Relaxed surfaces of Pd3Pb2S2 (R-3m)

Miller indices refer to the conventional cell with roughly a = 6.0 Å, c = 14.2 Å. A slab's termination, or an adsorbate's site, needn't be the most stable one. Unless it was free, the lattice is the bulk crystal's, which may come from another functional.

A (0001) slab with O added as an adsorbate (1 O, 8 Pb, 12 Pd and 8 S atoms), relaxed in RPBE with the first 17 atoms held:
29
Lattice="6.2114 0 0 0 10.7585 0 0 0 23.8137" pbc="T T F"
Pb 0 0.048 6.062
S 0 3.577 6.749
S 3.106 8.951 6.653
Pd 1.581 9.839 8.203
Pd 4.631 9.839 8.203
Pd 0 1.797 8.276
Pd 3.106 7.232 8.321
Pd 1.523 4.457 8.351
Pd 4.688 4.457 8.351
Pb 3.106 1.821 8.625
Pb 0 7.136 8.573
S 3.106 5.406 9.798
S 0 10.708 9.775
Pb 0 3.623 10.651
Pb 3.106 8.929 10.663
S 3.106 1.844 11.539
S 0 7.145 11.516
Pb 3.091 5.39 12.77
Pd 3.172 0.036 13.05
Pd 1.517 2.747 13.03
Pd 6.16 5.333 12.991
Pd 1.587 8.062 12.973
Pd 4.645 8.074 12.975
Pd 4.654 2.695 13.096
Pb 0.097 10.709 13.481
S 3.117 8.945 14.549
S 6.193 3.631 14.598
O 5.9 0.208 15.602
Pb 3.979 1.064 15.776

A (0001) slab with O added as an adsorbate (1 O, 8 Pb, 12 Pd and 8 S atoms), relaxed in RPBE with the first 17 atoms held:
29
Lattice="6.2114 0 0 0 10.7585 0 0 0 23.8137" pbc="T T F"
Pb 0 0.048 6.062
S 0 3.577 6.749
S 3.106 8.951 6.653
Pd 1.581 9.839 8.203
Pd 4.631 9.839 8.203
Pd 0 1.797 8.276
Pd 3.106 7.232 8.321
Pd 1.523 4.457 8.351
Pd 4.688 4.457 8.351
Pb 3.106 1.821 8.625
Pb 0 7.136 8.573
S 3.106 5.406 9.798
S 0 10.708 9.775
Pb 0 3.623 10.651
Pb 3.106 8.929 10.663
S 3.106 1.844 11.539
S 0 7.145 11.516
Pb 3.106 5.447 12.749
Pb 0 10.701 12.694
Pd 0 5.331 13.033
Pd 1.579 8.098 12.971
Pd 4.632 8.098 12.971
Pd 3.106 10.73 12.999
Pd 1.575 2.663 13.225
Pd 4.636 2.663 13.225
S 0 3.592 14.566
S 3.106 8.977 14.57
Pb 3.106 1.535 15.344
O 0 3.728 16.078

A (0001) slab (8 Pb, 12 Pd and 8 S atoms), relaxed in RPBE with the first 17 atoms held:
28
Lattice="6.2114 0 0 0 10.7585 0 0 0 23.8137" pbc="T T F"
Pb 0 0.048 6.062
S 0 3.577 6.749
S 3.106 8.951 6.653
Pd 1.581 9.839 8.203
Pd 4.631 9.839 8.203
Pd 0 1.797 8.276
Pd 3.106 7.232 8.321
Pd 1.523 4.457 8.351
Pd 4.688 4.457 8.351
Pb 3.106 1.821 8.625
Pb 0 7.136 8.573
S 3.106 5.406 9.798
S 0 10.708 9.775
Pb 0 3.623 10.651
Pb 3.106 8.929 10.663
S 3.106 1.844 11.539
S 0 7.145 11.516
Pb 3.116 5.408 12.744
Pb 0.014 10.738 12.7
Pd 0.006 5.325 13.002
Pd 1.581 8.095 12.968
Pd 4.629 8.098 12.964
Pd 3.101 10.753 13.038
Pd 1.54 2.717 13.119
Pd 4.704 2.707 13.101
S 3.107 8.973 14.568
S 0.007 3.597 14.663
Pb 3.144 1.753 15.25

A (0001) slab with CO added as an adsorbate (1 C, 1 O, 8 Pb, 12 Pd and 8 S atoms), relaxed in RPBE with the first 17 atoms held:
30
Lattice="6.2114 0 0 0 10.7585 0 0 0 23.8137" pbc="T T F"
Pb 0 0.048 6.062
S 0 3.577 6.749
S 3.106 8.951 6.653
Pd 1.581 9.839 8.203
Pd 4.631 9.839 8.203
Pd 0 1.797 8.276
Pd 3.106 7.232 8.321
Pd 1.523 4.457 8.351
Pd 4.688 4.457 8.351
Pb 3.106 1.821 8.625
Pb 0 7.136 8.573
S 3.106 5.406 9.798
S 0 10.708 9.775
Pb 0 3.623 10.651
Pb 3.106 8.929 10.663
S 3.106 1.844 11.539
S 0 7.145 11.516
Pb 3.223 5.353 12.695
Pb 0 10.733 12.685
Pd 4.606 8.12 12.931
Pd 3.081 10.735 13.009
Pd 1.526 2.715 13.105
Pd 4.719 2.715 13.089
Pd 0.094 5.426 13.297
Pd 1.525 7.98 13.256
S 3.173 9.035 14.599
S 0.003 3.505 14.709
C 0.652 6.81 14.787
Pb 3.13 1.718 15.23
O 0.526 6.907 15.944

A (0001) slab with CO added as an adsorbate (1 C, 1 O, 8 Pb, 12 Pd and 8 S atoms), relaxed in RPBE with the first 17 atoms held:
30
Lattice="6.2114 0 0 0 10.7585 0 0 0 23.8137" pbc="T T F"
Pb 0 0.048 6.062
S 0 3.577 6.749
S 3.106 8.951 6.653
Pd 1.581 9.839 8.203
Pd 4.631 9.839 8.203
Pd 0 1.797 8.276
Pd 3.106 7.232 8.321
Pd 1.523 4.457 8.351
Pd 4.688 4.457 8.351
Pb 3.106 1.821 8.625
Pb 0 7.136 8.573
S 3.106 5.406 9.798
S 0 10.708 9.775
Pb 0 3.623 10.651
Pb 3.106 8.929 10.663
S 3.106 1.844 11.539
S 0 7.145 11.516
Pb 0 0.021 12.686
Pb 3.106 5.374 12.732
Pd 3.106 10.721 13.005
Pd 1.512 2.737 13.096
Pd 4.7 2.737 13.096
Pd 1.516 8.079 13.153
Pd 4.696 8.079 13.153
Pd 0 5.425 13.26
C 0 7.144 14.574
S 3.106 9.039 14.627
S 0 3.534 14.712
Pb 3.106 1.724 15.222
O 0 7.234 15.748
